Relaxed crystal structures

Hf2Rh (Fd-3m), relaxed in r2SCAN:
{"group": "Fd-3m", "origin": 2, "cell": {"a": 12.304}, "sites": [["Hf", "16c", 0, 0, 0], ["Hf", "48f", 0.4389, 0.125, 0.125], ["Rh", "32e", 0.2218, 0.2218, 0.2218]]}

Hf2Co (Fd-3m), relaxed in LDA:
{"group": "Fd-3m", "origin": 2, "cell": {"a": 11.742}, "sites": [["Hf", "16c", 0, 0, 0], ["Hf", "48f", 0.4373, 0.125, 0.125], ["Co", "32e", 0.2219, 0.2219, 0.2219]]}
